Orthorhombic Cu2In4BiSbTe4 from first principles

This crystal was built from CuIn2SbTe2 (I-4m2; itself a constructed crystal) by replacing 50% of the Sb by Bi in an ordered pattern.

How was it computed?
Our DFT code relaxed the cell in r2SCAN, with our DFT code's soft PAW datasets, plane waves to 500 eV, Gaussian smearing of 0.02 eV. That geometry also served for the hybrid HSE06 (VASP). A copy was also relaxed with PBEsol (our DFT code).

Computing times, on virtual CPUs of a shared AMD EPYC server
Method | k-points | One run
r2SCAN (our DFT code) | 4×4×4 | 2.1 min on 1 CPU
PBEsol (our DFT code) | 4×4×4 | 85 s on 1 CPU
MS2 (GPAW) | 4×4×4 | not given
HSE06 (VASP) | 2×2×2 | not given
HISS (our DFT code) | 3×3×3 | 2.4 min on 2 CPUs
One run is the wall time to compute the 12-atom cell from scratch, at fixed geometry with those k-points, plus any analysis of its bands, orbitals and charges, which differs between methods. Semilocal runs correct the energies, forces and stresses of HISS (our DFT code) for a coarse k-mesh, and a single run's time leaves them out.

Spin-orbit coupling is left out of the properties listed below, though the crystal holds Bi, Sb and Te.

What does the calculation predict?
Property | r2SCAN | HSE06 | PBEsol
Band gap (eV) | 0.00 | 0.31 | 0.00
Formation energy (eV/atom) | −0.280 | n/a | −0.131
Volume per atom (Å³) | 32.51 | n/a | 31.75
Bulk modulus (GPa) | n/a | n/a | 46
Shear modulus (GPa) | n/a | n/a | 19

It has no band gap in r2SCAN. The hybrid HISS in our DFT code disagrees on the band gap, giving 0.69 eV.

What is known of its stability?
At 0 K, r2SCAN finds no imaginary vibration at the zone centre.

Where are the atoms?
The crystal is orthorhombic (C222). Its primitive cell in extended XYZ format, in Å:
12
Lattice="-4.5306 4.5306 0 -4.5302 -4.5302 0 2.2651 2.2651 9.5034" pbc="T T T"
Cu -4.526 4.526 0
Cu -4.535 0.004 0
In -0.033 0.001 6.469
In -4.497 -0.001 6.469
In -2.265 2.232 3.034
In -2.266 -2.232 3.034
Bi -2.265 4.53 4.752
Sb -2.265 0 4.752
Te -4.53 2.265 1.307
Te -4.53 -2.265 1.301
Te -4.53 2.265 8.196
Te 0 2.265 8.202